Computed properties of Rb2SeCl4I2 (I4/m)

Rb2SeCl4I2 was built from Cs2TeCl4I2 (I4/m; itself a constructed crystal) by replacing Cs by Rb, then replacing Te by Se.

The geometry is from r2SCAN (our DFT code, 500 eV cutoff) under symmetry constraints. Single-point runs followed with the hybrid HSE06 (VASP). Values from PBEsol (our DFT code) follow a separate relaxation.

Computing times, on virtual CPUs of a shared AMD EPYC server
Method | k-points | One run
r2SCAN (our DFT code) | 5×5×5 | 53 s on 1 CPU
PBEsol (our DFT code) | 5×5×5 | 30 s on 1 CPU
r2SCAN+D4 (our DFT code) | 5×5×5 | 32 s on 1 CPU
TASK (VASP) | 5×5×5 | not given
B3LYP (VASP) | 3×3×3 | not given
HSE06 (VASP) | 3×3×3 | not given
One run is the wall time to compute the 9-atom cell from scratch, at fixed geometry with those k-points, plus any analysis of its bands, orbitals and charges, which differs between methods.

Spin-orbit coupling is left out of the properties listed below, though the crystal holds I. The formation energy's elemental references include the I2 molecule.

Property | r2SCAN | HSE06 | PBEsol
Band gap (eV) | 1.81 | 2.20 | 1.45
Formation energy (eV/atom) | −1.179 | n/a | −1.100
Volume per atom (Å³) | 33.83 | n/a | 32.16
Mean static permittivity | 8.6 | n/a | 10.2
Bulk modulus (GPa) | n/a | n/a | 10

In r2SCAN the gap is indirect; the valence edge is mainly I p and Cl p; the conduction edge is mainly Se p and I p. The machine-learned potential MACE-MPA-0 disagrees on the volume per atom, giving 37.07 Å³.

At 0 K, r2SCAN finds no imaginary vibration at the zone centre, though PBEsol in the program VASP finds almost no stiffness against one strain.

The crystal is tetragonal (I4/m). Its primitive cell in extended XYZ format, in Å:
9
Lattice="-3.8266 3.8266 5.1981 3.8266 -3.8266 5.1981 3.8266 3.8266 -5.1981" pbc="T T T"
Cl 2.382 -1.876 5.198
Cl 1.444 5.702 0
Cl 1.951 1.444 0
Cl 1.876 2.382 5.198
Se 0 0 0
I 0 0 7.586
I 0 0 2.811
Rb 3.827 0 2.599
Rb 0 3.827 2.599